Relaxed structures from a DFT study of these cases:
- HfI4 adsorbed on a full inhibitor layer of butylphosphonic acid (bound by BuPO3H2 + OH* → PC4H10O3* + H2O; 3.4 per nm²) on amorphous SiO2 with 4.1 OH per nm²
- the reaction [C4H9O3P]H* + HfI4 → [C4H9O3P]HfI3* + HI at a full inhibitor layer of butylphosphonic acid (bound by BuPO3H2 + OH* → PC4H10O3* + H2O; 3.4 per nm²) on amorphous SiO2 with 4.1 OH per nm²
- the reaction O-H* + HfI4 → O-HfI3* + HI at a full inhibitor layer of butylphosphonic acid (bound by BuPO3H2 + OH* → PC4H10O3* + H2O; 3.4 per nm²) on amorphous SiO2 with 4.1 OH per nm²
- HfI4 adsorbed on a full inhibitor layer of butylphosphonic acid (bound by BuPO3H2 + OH* → PC4H10O3* + H2O; 3.4 per nm²), less one molecule per cell, on amorphous SiO2 with 4.1 OH per nm²
- the reaction [C4H9O3P]H* + HfI4 → [C4H9O3P]HfI3* + HI at a full inhibitor layer of butylphosphonic acid (bound by BuPO3H2 + OH* → PC4H10O3* + H2O; 3.4 per nm²), less one molecule per cell, on amorphous SiO2 with 4.1 OH per nm²
- the reaction O-H* + HfI4 → O-HfI3* + HI at a full inhibitor layer of butylphosphonic acid (bound by BuPO3H2 + OH* → PC4H10O3* + H2O; 3.4 per nm²), less one molecule per cell, on amorphous SiO2 with 4.1 OH per nm²

They can include metastable forms and reference structures, such as a clean host or a free molecule. Learned potentials proposed many of the starting structures, and made any amorphous part.

A slab (C20H57HfI4O70P5Si29), relaxed in r2SCAN+rVV10 with the first 34 atoms held:
186
Lattice="12.0481 0 0 -0.1842 12.0409 0 0 0 32.5" pbc="T T F"
H 6.495 8.504 6
H 1.397 2.37 6.221
H 5.891 4.253 6.189
H 11.44 11.547 6.236
O 0.269 11.591 6.618
O 0.771 2.226 6.933
O 8.161 3.645 7.092
H 10.633 4.226 7.212
Si 6.606 3.958 7.436
Si 6.571 8.685 7.449
Si 0.771 0.764 7.654
O 7.192 10.182 7.744
H 2.94 4.14 7.884
Si 9.444 3.98 8.027
O 5.941 2.668 8.148
O 7.549 7.546 8.092
O 5.076 8.57 8.086
O 2.237 0.405 8.21
O 6.488 5.182 8.481
O 9.145 0.083 8.704
O 11.695 0.874 8.784
O 9.067 5.368 8.81
O 3.884 10.753 8.875
O 9.703 2.679 8.951
Si 7.654 6.183 8.968
Si 7.948 10.878 9.001
Si 3.326 0.06 9.347
Si 10.2 1.178 9.301
Si 4.285 9.267 9.312
O 8.806 9.659 9.647
O 2.968 8.441 9.835
O 6.863 11.426 10.101
O 5.329 9.28 10.562
O 2.308 11.819 10.685
Si 3.004 4.305 9.331
O 3.031 5.9 9.468
O 4.477 1.16 9.662
Si 5.359 2.518 9.665
O 4.363 3.736 9.989
O 1.776 3.643 10.158
O 7.314 6.467 10.518
Si 2.858 7.027 10.579
O 6.529 2.655 10.795
O 10.331 1.089 10.902
Si 9.188 9.481 11.214
O 1.41 6.802 11.281
O 10.68 10.019 11.42
O 11.722 3.26 11.575
O 4.125 7.048 11.602
Si 1.287 3.331 11.674
Si 7.101 11.492 11.714
O 9.049 3.162 11.796
O 9.011 7.973 11.757
Si 10.455 2.332 11.948
Si 4.981 8.403 11.93
O 7.92 0.879 12.042
Si 7.598 2.456 11.998
Si 7.677 7.07 11.964
Si 2.004 0.327 12.115
O 8.176 10.368 12.099
O 1.992 1.955 12.191
O 0.306 11.878 12.273
O 6.413 7.94 12.532
O 1.661 4.591 12.662
Si 1.145 6.132 12.735
Si 11.46 10.622 12.692
O 5.871 11.32 12.763
O 4.017 9.266 12.903
O 8.022 5.896 13.009
O 0.361 9.389 13.14
O 2.723 11.627 13.234
O 11.651 6.177 13.29
O 10.765 1.748 13.411
O 7.079 2.809 13.501
O 1.883 7.178 13.754
O 10.436 11.179 13.824
Si 3.344 10.315 13.947
Si 1.125 8.536 14.274
Si 10.28 0.605 14.449
Si 5.891 11.368 14.407
Si 8.519 5.604 14.511
O 9.282 4.194 14.592
O 8.744 0.976 14.715
O 5.076 5.042 14.702
Si 7.427 1.896 14.813
Si 11.249 6.605 14.811
H 4.484 4.288 14.903
O 2.247 9.528 14.86
O 7.055 10.369 14.932
O 6.223 0.825 14.953
O 9.644 6.75 14.952
O 4.491 10.803 14.956
O -0.065 7.993 15.253
H 9.647 3.955 15.48
O 7.29 5.811 15.544
H 5.31 7.881 15.521
O 11.181 0.84 15.787
I 3.071 2.296 15.839
O 11.873 5.487 15.824
H 8.761 8.115 15.807
H 3.066 7.042 15.862
P 5.792 5.581 16.008
O 7.486 2.815 16.161
H 11.485 10.258 16.23
O 7.987 8.482 16.269
P 7.857 10.055 16.272
O 9.156 10.749 16.279
C 5.143 7.202 16.363
H 1.367 3.632 16.477
C 3.665 7.134 16.77
O 10.39 3.839 17
H 3.583 9.269 17.135
H 0.908 10.745 17.103
P 11.464 0.326 17.24
O 5.675 4.696 17.179
P 11.572 4.709 17.164
H 5.763 7.559 17.19
C 11.864 10.678 17.161
O 0.904 3.918 17.326
H 3.489 6.227 17.358
P 7.31 2.254 17.65
C 3.228 8.345 17.602
H 2.133 8.408 17.586
H 5.955 9.574 17.59
H 6.301 11.301 17.559
O 7.948 0.907 17.738
O 0.595 1.162 17.723
H 5.356 2.997 17.693
C 6.755 10.314 17.654
H 9.267 0.696 17.908
O 5.773 2.118 17.868
H 8.831 5.977 17.927
H 11.844 6.835 18.126
H 11.84 8.799 18.145
O 10.297 0.56 18.18
H 10.34 9.698 18.301
C 11.427 9.796 18.331
H 8.972 3.656 18.437
H 9.427 7.551 18.416
C 11.614 5.851 18.548
Hf 1.915 2.279 18.703
C 7.983 3.403 18.814
H 7.356 4.294 18.785
C 9.156 6.56 18.796
H 8.427 10.818 18.919
C 3.697 8.263 19.048
C 7.525 10.205 18.976
H 0.443 5.556 19.133
H 4.779 8.116 19.119
H 7.856 9.172 19.116
H 7.088 7.02 19.318
C 10.374 5.912 19.437
I 3.442 0.223 19.562
H 3.23 7.422 19.561
H 3.456 9.176 19.594
I 3.423 4.37 19.704
C 11.871 10.265 19.709
H 0.907 10.406 19.717
H 10.13 4.905 19.782
C 8.013 6.687 19.795
H 11.432 11.245 19.925
H 6.417 11.696 20.038
H 8.587 1.842 20.193
C 8.08 2.813 20.23
H 5.783 10.075 20.242
C 6.712 10.651 20.183
H 7.805 5.734 20.284
H 10.648 6.475 20.333
H 6.078 2.022 20.431
H 8.265 7.403 20.582
I 0.033 2.574 20.689
H -0.05 8.325 20.665
H 8.746 3.465 20.807
H 10.397 9.072 20.765
C 11.472 9.275 20.794
C 6.754 2.694 20.968
H 6.257 3.67 20.969
H 8.422 11.091 21.442
C 7.498 10.506 21.478
H 7.775 9.463 21.656
H 11.713 9.652 21.788
H 6.919 10.844 22.338
H 7.436 1.234 22.416
C 6.941 2.208 22.397
H 5.983 2.107 22.909
H 7.559 2.902 22.972

A slab (C20H57O70P5Si29), relaxed in r2SCAN+rVV10 with the first 34 atoms held:
181
Lattice="12.0481 0 0 -0.1842 12.0409 0 0 0 30" pbc="T T F"
H 6.495 8.504 6
H 1.397 2.37 6.221
H 5.891 4.253 6.189
H 11.44 11.547 6.236
O 0.269 11.591 6.618
O 0.771 2.226 6.933
O 8.161 3.645 7.092
H 10.633 4.226 7.212
Si 6.606 3.958 7.436
Si 6.571 8.685 7.449
Si 0.771 0.764 7.654
O 7.192 10.182 7.744
H 2.94 4.14 7.884
Si 9.444 3.98 8.027
O 5.941 2.668 8.148
O 7.549 7.546 8.092
O 5.076 8.57 8.086
O 2.237 0.405 8.21
O 6.488 5.182 8.481
O 9.145 0.083 8.704
O 11.695 0.874 8.784
O 9.067 5.368 8.81
O 3.884 10.753 8.875
O 9.703 2.679 8.951
Si 7.654 6.183 8.968
Si 7.948 10.878 9.001
Si 3.326 0.06 9.346
Si 10.2 1.178 9.301
Si 4.285 9.267 9.312
O 8.806 9.659 9.647
O 2.968 8.441 9.835
O 6.863 11.426 10.101
O 5.329 9.28 10.562
O 2.308 11.819 10.685
Si 3 4.3 9.33
O 3.015 5.895 9.464
O 4.473 1.163 9.662
Si 5.356 2.521 9.662
O 4.363 3.741 9.99
O 1.782 3.619 10.157
O 7.319 6.46 10.52
Si 2.854 7.026 10.573
O 6.526 2.663 10.788
O 10.325 1.088 10.901
Si 9.189 9.484 11.218
O 1.404 6.807 11.27
O 10.675 10.025 11.455
O 11.721 3.255 11.567
O 4.13 7.035 11.586
Si 1.284 3.319 11.673
O 9.018 7.973 11.749
Si 7.099 11.492 11.712
O 9.044 3.168 11.782
Si 10.446 2.336 11.941
Si 4.988 8.39 11.926
O 7.907 0.885 12.038
Si 7.594 2.462 11.989
Si 7.688 7.065 11.965
Si 1.999 0.311 12.122
O 8.175 10.373 12.1
O 1.989 1.946 12.212
O 0.301 11.87 12.284
O 6.429 7.948 12.518
O 1.661 4.595 12.647
Si 1.116 6.134 12.717
Si 11.449 10.624 12.734
O 5.859 11.314 12.748
O 4.011 9.247 12.894
O 8.046 5.892 13.007
O 11.618 6.201 13.241
O 0.348 9.395 13.194
O 2.709 11.603 13.251
O 10.746 1.757 13.402
O 7.066 2.824 13.488
O 1.871 7.158 13.747
H 4.451 5.116 13.888
O 10.443 11.199 13.874
Si 3.34 10.28 13.95
O 5.151 5.737 14.123
Si 1.11 8.505 14.302
Si 5.887 11.369 14.39
Si 10.269 0.638 14.468
Si 8.52 5.56 14.51
O 9.269 4.147 14.611
O 8.711 0.953 14.694
Si 7.409 1.895 14.793
Si 11.25 6.534 14.805
O 6.185 0.837 14.919
O 2.263 9.478 14.878
O 7.084 10.406 14.911
O 4.497 10.777 14.948
O 9.639 6.694 14.989
O -0.07 7.93 15.272
H 9.657 3.969 15.52
O 7.223 5.709 15.499
P 5.653 5.547 15.623
O 11.92 5.351 15.684
O 11.125 0.941 15.805
H 5.341 7.874 15.926
H 8.704 8.107 15.875
H 3.05 6.9 15.953
O 7.486 2.786 16.151
O 5.176 4.288 16.223
O 7.891 8.475 16.261
P 7.805 10.056 16.291
H 11.368 10.401 16.357
O 9.11 10.722 16.413
C 5.116 6.989 16.528
H 0.963 10.889 16.836
C 3.627 6.907 16.881
O 10.305 3.982 17.023
P 11.629 4.667 17.109
C -0.087 10.864 17.146
P 11.619 0.536 17.249
H 5.208 2.84 17.211
H 3.438 9.016 17.318
O 0.806 3.803 17.391
H 3.422 5.953 17.377
H 5.746 7.045 17.422
H 5.771 9.656 17.437
H 6.201 11.367 17.403
H 0.73 2.712 17.483
O 0.726 1.402 17.63
P 7.199 2.274 17.63
C 6.596 10.362 17.57
O 5.638 2.092 17.693
H 11.701 6.981 17.717
H 2.07 8.048 17.813
C 3.165 8.058 17.775
O 7.903 1.002 17.913
H 9.479 0.743 17.974
H 8.932 6.122 17.956
O 10.446 0.702 18.248
H -0.015 9.023 18.219
C 11.701 6.046 18.285
H 8.705 3.854 18.405
H 9.518 7.71 18.416
C 11.796 10.07 18.44
H 7.045 4.453 18.561
C 7.695 3.587 18.724
H 10.744 10.093 18.74
H 0.636 5.97 18.754
C 9.298 6.708 18.805
C 7.193 10.279 18.975
H 8.137 10.828 18.997
C 3.714 7.973 19.194
H 4.805 8.039 19.217
H 7.423 9.238 19.216
H 1.671 10.585 19.247
C 10.587 6.09 19.335
H 7.267 7.131 19.468
C 0.63 10.543 19.588
H 10.388 5.084 19.72
H 3.432 7.027 19.666
H 3.33 8.784 19.816
H 6.076 11.911 19.786
C 8.224 6.804 19.88
H 0.362 11.568 19.861
H 5.286 10.358 19.979
C 6.258 10.86 20.029
C 7.678 3.129 20.19
H 10.938 6.681 20.187
H 8.166 2.152 20.265
H 5.664 2.361 20.26
H 8.059 5.84 20.362
H 0.818 8.61 20.55
H 5.806 4.044 20.711
H 8.51 7.516 20.659
C 6.289 3.065 20.814
H 8.299 3.817 20.773
C 0.512 9.63 20.8
H 11.528 9.587 21.156
C 6.835 10.737 21.432
H 7.798 11.25 21.501
H 1.137 9.971 21.627
H 7 9.689 21.699
H 6.169 11.169 22.18
C 6.344 2.665 22.282
H 6.813 1.686 22.399
H 5.347 2.613 22.721
H 6.929 3.382 22.863

A slab (C20H57O70P5Si29), relaxed in r2SCAN+rVV10 with the first 34 atoms held:
181
Lattice="12.0481 0 0 -0.1842 12.0409 0 0 0 30" pbc="T T F"
H 6.495 8.504 6
H 1.397 2.37 6.221
H 5.891 4.253 6.189
H 11.44 11.547 6.236
O 0.269 11.591 6.618
O 0.771 2.226 6.933
O 8.161 3.645 7.092
H 10.633 4.226 7.212
Si 6.606 3.958 7.436
Si 6.571 8.685 7.449
Si 0.771 0.764 7.654
O 7.192 10.182 7.744
H 2.94 4.14 7.884
Si 9.444 3.98 8.027
O 5.941 2.668 8.148
O 7.549 7.546 8.092
O 5.076 8.57 8.086
O 2.237 0.405 8.21
O 6.488 5.182 8.481
O 9.145 0.083 8.704
O 11.695 0.874 8.784
O 9.067 5.368 8.81
O 3.884 10.753 8.875
O 9.703 2.679 8.951
Si 7.654 6.183 8.968
Si 7.948 10.878 9.001
Si 3.326 0.06 9.346
Si 10.2 1.178 9.301
Si 4.285 9.267 9.312
O 8.806 9.659 9.647
O 2.968 8.441 9.835
O 6.863 11.426 10.101
O 5.329 9.28 10.562
O 2.308 11.819 10.685
Si 2.944 4.285 9.346
O 2.887 5.877 9.526
O 4.469 1.167 9.661
Si 5.337 2.534 9.657
O 4.333 3.75 9.977
O 1.743 3.563 10.175
O 7.326 6.454 10.524
Si 2.823 7.04 10.614
O 6.509 2.677 10.78
O 10.266 1.038 10.904
Si 9.264 9.506 11.203
O 1.405 6.888 11.401
O 10.759 9.994 11.478
O 4.147 7.019 11.571
O 11.706 3.124 11.661
Si 1.264 3.275 11.708
O 9.027 7.997 11.731
Si 7.134 11.476 11.695
O 9.025 3.142 11.775
Si 7.679 7.124 11.938
Si 4.971 8.397 11.904
Si 10.39 2.242 12
Si 7.556 2.497 12.002
Si 2.031 0.297 12.149
O 8.288 10.442 12.076
O 7.773 0.899 12.155
O 2.034 1.934 12.249
O 0.333 11.875 12.345
O 6.43 8.014 12.488
O 1.596 4.593 12.638
O 5.913 11.064 12.681
Si 1.095 6.129 12.807
O 3.927 9.247 12.791
Si 11.454 10.647 12.802
O 7.962 6.008 13.078
O 0.357 9.396 13.272
O 2.767 11.596 13.275
O 11.603 6.211 13.376
O 10.507 1.683 13.475
O 7.043 2.968 13.48
O 10.345 11.244 13.812
O 1.858 7.102 13.897
Si 3.364 10.238 13.933
Si 5.929 11.295 14.284
Si 1.122 8.532 14.391
O 6.124 0.806 14.568
H 3.673 6.96 14.644
O 4.64 7.083 14.622
Si 10.133 0.589 14.679
Si 8.185 6.194 14.662
Si 7.201 1.985 14.771
Si 11.122 6.687 14.869
O 9.542 7.095 14.875
O 2.412 9.348 14.9
O 4.609 10.631 14.895
O 8.646 1.335 15.014
O 7.241 10.566 14.979
O 6.977 7.133 15.273
O -0.042 7.96 15.385
O 8.324 4.823 15.47
O 0.946 3.839 15.591
O 0.666 11.107 15.55
O 11.337 1.08 15.742
H 1.264 2.939 15.826
H 7.563 4.462 15.946
P 5.552 6.921 15.894
O 11.257 5.507 15.952
H 8.975 8.597 15.968
O 9.418 11.387 16.014
O 6.608 2.717 16.13
P 8.16 10.608 16.249
P 0.461 0.241 16.345
O 1.61 1.369 16.419
H 4.568 4.365 16.434
H 5.371 9.208 16.395
H 2.531 1.057 16.507
O 4.196 3.43 16.467
O 5.42 5.622 16.599
O 8.491 9.13 16.63
H 2.125 5.934 16.746
P 0.187 4.566 16.766
O 4.732 1.049 16.981
P 5.266 2.426 17.005
H 3.151 8.178 17.022
C 5.308 8.299 16.992
H 7.48 0.3 17.51
C 1.409 5.657 17.526
H 6.186 10.99 17.544
C 7.244 11.253 17.63
O 11.518 3.727 17.73
C 3.976 8.25 17.737
H 6.149 8.287 17.692
H 0.919 6.577 17.86
H 3.733 10.377 17.954
H 11.342 10.943 17.991
C -0.103 11.856 18.044
H 3.939 7.354 18.362
H 10.459 1.097 18.48
H 2.237 3.892 18.463
H 0.857 11.566 18.486
C 5.825 2.939 18.639
C 3.76 9.49 18.597
H 6.859 2.596 18.749
H 5.852 4.033 18.667
C 2.097 4.951 18.703
H 11.991 1.833 18.8
H 3.105 5.36 18.841
H 1.614 9.26 18.761
C 11.454 0.887 18.887
C 7.815 10.839 18.988
H 8.891 11.04 19.019
H 7.697 9.759 19.12
H 4.62 9.615 19.267
C 2.48 9.388 19.414
H 4.914 1.272 19.633
H 3.932 2.718 19.665
C 4.961 2.357 19.757
H 0.268 4.787 19.8
H 7.494 0.613 20.01
C 1.3 5.083 19.997
H 2.315 10.281 20.02
H 6.041 11.448 20.032
H 2.517 8.529 20.09
C 7.125 11.58 20.126
H 1.279 6.139 20.293
C 11.346 0.489 20.354
H 10.651 11.562 20.44
H 0.305 0.329 20.759
H 9.604 1.697 20.807
H 1.827 3.177 20.866
H 11.136 2.501 21.121
C 5.503 2.69 21.143
C 1.872 4.238 21.124
C 10.619 1.54 21.181
H 6.569 2.441 21.18
H 5.443 3.771 21.312
H 2.918 4.486 21.321
C 7.587 11.118 21.499
H 8.665 11.245 21.614
H 7.357 10.061 21.652
H 4.838 0.865 22.096
H 1.317 4.375 22.055
H 10.551 1.255 22.233
C 4.766 1.945 22.248
H 3.707 2.207 22.263
H 7.1 11.685 22.293
H 5.18 2.172 23.231

A slab (C20H56HfI3O70P5Si29), relaxed in r2SCAN+rVV10 with the first 34 atoms held:
184
Lattice="12.0481 0 0 -0.1842 12.0409 0 0 0 32.5" pbc="T T F"
H 6.495 8.504 6
H 1.397 2.37 6.221
H 5.891 4.253 6.189
H 11.44 11.547 6.236
O 0.269 11.591 6.618
O 0.771 2.226 6.933
O 8.161 3.645 7.092
H 10.633 4.226 7.212
Si 6.606 3.958 7.436
Si 6.571 8.685 7.449
Si 0.771 0.764 7.654
O 7.192 10.182 7.744
H 2.94 4.14 7.884
Si 9.444 3.98 8.027
O 5.941 2.668 8.148
O 7.549 7.546 8.092
O 5.076 8.57 8.086
O 2.237 0.405 8.21
O 6.488 5.182 8.481
O 9.145 0.083 8.704
O 11.695 0.874 8.784
O 9.067 5.368 8.81
O 3.884 10.753 8.875
O 9.703 2.679 8.951
Si 7.654 6.183 8.968
Si 7.948 10.878 9.001
Si 3.326 0.06 9.347
Si 10.2 1.178 9.301
Si 4.285 9.267 9.312
O 8.806 9.659 9.647
O 2.968 8.441 9.835
O 6.863 11.426 10.101
O 5.329 9.28 10.562
O 2.308 11.819 10.685
Si 2.946 4.285 9.34
O 2.978 5.882 9.464
O 4.48 1.154 9.655
Si 5.337 2.524 9.659
O 4.312 3.718 9.987
O 1.711 3.644 10.187
O 7.346 6.418 10.545
Si 2.862 7.025 10.564
O 6.489 2.672 10.802
O 10.231 1.031 10.907
Si 9.237 9.491 11.213
O 1.408 6.872 11.26
O 10.722 10.011 11.475
O 4.148 7.011 11.565
O 11.662 3.101 11.654
Si 1.211 3.303 11.702
Si 7.116 11.467 11.693
O 8.989 3.133 11.795
O 9 7.981 11.761
Si 4.958 8.401 11.905
Si 10.348 2.224 12.016
Si 7.521 2.49 12.038
Si 7.663 7.082 11.976
Si 2.003 0.329 12.129
O 8.259 10.427 12.083
O 7.739 0.889 12.181
O 2.015 1.972 12.222
O 0.286 11.943 12.289
O 6.413 7.992 12.49
O 1.45 4.639 12.647
O 5.878 11.019 12.638
Si 1.01 6.202 12.665
O 3.871 9.265 12.733
Si 11.432 10.703 12.774
O 11.482 6.482 13.054
O 7.915 5.968 13.162
O 0.393 9.461 13.159
O 2.734 11.619 13.251
O 10.446 1.69 13.507
O 7.018 2.979 13.52
O 1.776 7.121 13.797
O 10.31 11.262 13.797
Si 3.322 10.251 13.891
Si 5.889 11.256 14.237
Si 1.099 8.578 14.293
O 6.111 0.766 14.472
H 3.616 7.048 14.456
O 4.575 7.229 14.485
Si 11.03 6.859 14.574
Si 10.062 0.585 14.708
Si 8.138 6.247 14.744
Si 7.115 1.97 14.805
O 9.466 7.242 14.761
O 2.39 9.337 14.866
O 4.57 10.609 14.855
O 7.18 10.534 14.956
O 8.592 1.396 15.08
O -0.122 8.038 15.239
O 0.678 11.2 15.223
O 6.866 7.12 15.285
O 11.283 5.471 15.373
O 0.612 3.494 15.497
O 11.278 1.027 15.793
O 8.443 5.088 15.833
P 5.39 6.961 15.807
H 9.029 8.609 15.839
H 1.067 2.672 15.879
O 3.999 3.497 15.943
H 4.428 4.414 16.046
O 9.33 11.391 15.981
O 6.342 2.567 16.142
P 0.489 0.187 16.205
H 2.045 5.67 16.179
P 8.106 10.555 16.217
H 2.589 1.137 16.323
O 4.151 1.069 16.368
O 1.581 1.346 16.377
P 0.032 4.599 16.381
O 5.091 5.65 16.421
H 5.132 9.227 16.364
O 8.493 9.081 16.508
P 4.818 2.374 16.647
C 5.16 8.306 16.945
C 1.374 5.563 17.039
H 3.022 8.006 17.153
H 0.992 6.554 17.296
O 11.044 4.139 17.4
H 6.045 8.314 17.588
H 6.186 10.771 17.623
H 7.453 0.125 17.67
Hf 9.109 4.904 17.686
H 11.313 10.772 17.673
C 7.235 11.071 17.679
C 3.896 8.173 17.794
C 0.04 11.529 17.829
H 3.47 10.272 17.968
H 3.179 5.158 18.095
H 0.958 10.982 18.071
H 2.038 3.839 18.188
C 2.118 4.932 18.224
C 4.888 2.658 18.418
H 3.993 7.297 18.443
H 11.29 1.278 18.529
I 10.458 7.205 18.533
H 5.663 3.393 18.647
C 3.66 9.421 18.635
H 3.931 3.126 18.661
H 4.391 0.6 18.802
C 11.893 0.465 18.942
I 8.707 2.48 18.916
H 7.899 9.411 18.888
C 7.922 10.503 18.933
H 8.982 10.783 18.921
H 1.694 1.575 19.021
H 1.586 8.978 19.115
H 6.06 1.009 19.153
C 5.035 1.371 19.235
I 7.005 5.937 19.229
H 4.579 9.658 19.183
H 1.561 6.528 19.542
C 1.662 5.44 19.586
C 2.517 9.245 19.625
C 1.022 1.052 19.711
H 11.055 11.993 19.656
H 0.663 5.059 19.819
H 1.611 0.239 20.151
H 2.335 10.159 20.194
H 6.226 10.746 20.237
C 7.301 10.959 20.247
H 2.742 8.449 20.338
H 7.584 0.002 20.352
H 0.002 2.844 20.372
H 3.629 5.517 20.49
C 4.679 1.552 20.709
H 2.798 3.984 20.729
C 2.65 5.065 20.68
H 3.626 1.85 20.78
C 0.54 1.996 20.803
H 5.488 3.552 21.005
H 4.748 0.575 21.201
H 6.599 2.259 21.429
H 1.362 2.386 21.405
H 7.848 9.177 21.354
C 7.958 10.262 21.43
H 11.897 1.484 21.478
C 5.549 2.557 21.451
H 9.027 10.483 21.466
H 2.308 5.397 21.661
H 7.519 10.583 22.376
H 5.245 2.643 22.496

A slab (C20H57HfI4O70P5Si29), relaxed in r2SCAN+rVV10 with the first 34 atoms held:
186
Lattice="12.0481 0 0 -0.1842 12.0409 0 0 0 32.5" pbc="T T F"
H 6.495 8.504 6
H 1.397 2.37 6.221
H 5.891 4.253 6.189
H 11.44 11.547 6.236
O 0.269 11.591 6.618
O 0.771 2.226 6.933
O 8.161 3.645 7.092
H 10.633 4.226 7.212
Si 6.606 3.958 7.436
Si 6.571 8.685 7.449
Si 0.771 0.764 7.654
O 7.192 10.182 7.744
H 2.94 4.14 7.884
Si 9.444 3.98 8.027
O 5.941 2.668 8.148
O 7.549 7.546 8.092
O 5.076 8.57 8.086
O 2.237 0.405 8.21
O 6.488 5.182 8.481
O 9.145 0.083 8.704
O 11.695 0.874 8.784
O 9.067 5.368 8.81
O 3.884 10.753 8.875
O 9.703 2.679 8.951
Si 7.654 6.183 8.968
Si 7.948 10.878 9.001
Si 3.326 0.06 9.347
Si 10.2 1.178 9.301
Si 4.285 9.267 9.312
O 8.806 9.659 9.647
O 2.968 8.441 9.835
O 6.863 11.426 10.101
O 5.329 9.28 10.562
O 2.308 11.819 10.685
Si 3.007 4.304 9.328
O 3.042 5.899 9.459
O 4.477 1.159 9.663
Si 5.359 2.516 9.662
O 4.362 3.732 9.994
O 1.776 3.639 10.151
O 7.325 6.458 10.524
Si 2.863 7.023 10.572
O 6.536 2.656 10.782
O 10.336 1.092 10.903
Si 9.185 9.484 11.217
O 1.413 6.785 11.264
O 10.67 10.034 11.438
O 11.725 3.261 11.583
O 4.129 7.044 11.596
Si 1.289 3.327 11.665
Si 7.099 11.496 11.713
O 9.053 3.164 11.798
O 9.016 7.975 11.754
Si 4.988 8.396 11.929
O 7.923 0.883 12.039
Si 10.455 2.332 11.954
Si 7.6 2.46 11.987
Si 7.687 7.066 11.971
Si 1.999 0.315 12.115
O 8.165 10.367 12.1
O 1.985 1.948 12.193
O 0.305 11.866 12.294
O 6.421 7.937 12.529
O 1.684 4.583 12.656
Si 1.155 6.127 12.724
Si 11.442 10.622 12.722
O 5.862 11.337 12.755
O 4.027 9.261 12.904
O 8.044 5.911 13.032
O 0.321 9.378 13.182
O 2.726 11.623 13.232
O 11.668 6.16 13.281
O 10.764 1.749 13.42
O 7.054 2.826 13.477
O 1.9 7.182 13.728
O 10.421 11.196 13.848
Si 3.346 10.305 13.944
Si 1.123 8.517 14.286
O 5.109 5.402 14.449
Si 5.883 11.392 14.398
Si 10.259 0.622 14.471
H 4.489 4.657 14.478
Si 8.54 5.601 14.534
O 9.25 4.166 14.619
O 8.72 1.004 14.715
Si 7.404 1.928 14.799
Si 11.303 6.528 14.834
O 6.189 0.858 14.933
O 2.246 9.522 14.851
O 7.062 10.413 14.923
O 9.696 6.704 14.991
O 4.487 10.814 14.952
H 1.559 2.943 15.116
O -0.025 7.929 15.282
H 9.64 3.982 15.526
O 7.294 5.836 15.56
I 2.994 2.418 15.656
H 5.399 8.044 15.656
O 11.15 0.871 15.815
O 11.958 5.364 15.768
H 8.82 8.173 15.806
P 5.753 5.689 15.876
H 3.12 7.147 15.862
O 7.428 2.853 16.136
O 8.017 8.519 16.232
P 7.853 10.089 16.27
O 9.137 10.809 16.309
C 5.185 7.286 16.416
H 11.52 10.326 16.382
C 3.696 7.242 16.785
O 5.439 4.665 16.887
O 10.278 3.987 17.007
H 3.605 9.383 17.109
P 11.523 4.78 17.202
P 11.379 0.427 17.306
H 5.804 7.514 17.288
C 11.831 10.793 17.316
H 0.874 10.907 17.309
H 3.496 6.341 17.375
H 2.15 8.525 17.543
H 5.918 9.579 17.527
H 6.258 11.305 17.51
P 7.165 2.311 17.618
H 5.26 3.143 17.561
H 11.131 7.087 17.647
C 3.243 8.467 17.586
C 6.712 10.32 17.624
O 5.608 2.23 17.744
O 0.696 4 17.691
O 7.774 0.958 17.757
O 0.447 1.324 17.814
H 9.15 0.748 17.904
H 8.596 6.085 18.114
O 10.161 0.663 18.187
C 11.37 6.22 18.27
H 8.787 3.775 18.378
H 11.896 8.964 18.395
H 10.313 9.728 18.392
C 11.384 9.926 18.496
H 9.116 7.677 18.603
H 0.33 6.39 18.663
C 7.812 3.487 18.774
H 7.158 4.363 18.759
H 8.349 10.792 18.949
Hf 1.483 2.613 18.958
C 8.974 6.655 18.969
C 3.677 8.421 19.044
C 7.416 10.223 18.982
H 4.757 8.275 19.146
H 7.689 9.181 19.176
C 10.33 6.107 19.394
I 3.236 0.516 19.467
H 3.195 7.594 19.567
H 3.424 9.35 19.556
H 10.235 5.07 19.731
I 3.276 4.541 19.837
H 6.972 6.979 19.771
C 11.674 10.488 19.882
H 6.337 11.803 19.946
H 0.69 10.721 19.968
H 11.14 11.433 20.019
H 8.459 1.936 20.14
C 7.962 6.657 20.105
C 6.567 10.749 20.132
C 7.945 2.902 20.188
H 5.607 10.226 20.157
H 10.688 6.671 20.259
H 5.95 2.098 20.405
H 7.849 5.664 20.545
H 8.616 3.559 20.753
C 6.63 2.769 20.941
H 8.279 7.331 20.905
H 11.858 8.593 20.92
H 10.211 9.238 20.886
H 6.127 3.741 20.957
C 11.267 9.512 20.976
I 11.831 2.606 21.051
C 7.278 10.593 21.469
H 8.225 11.14 21.476
H 7.501 9.543 21.674
H 11.416 9.94 21.968
H 6.667 10.967 22.291
H 7.339 1.302 22.369
C 6.836 2.271 22.363
H 5.885 2.159 22.885
H 7.455 2.966 22.936
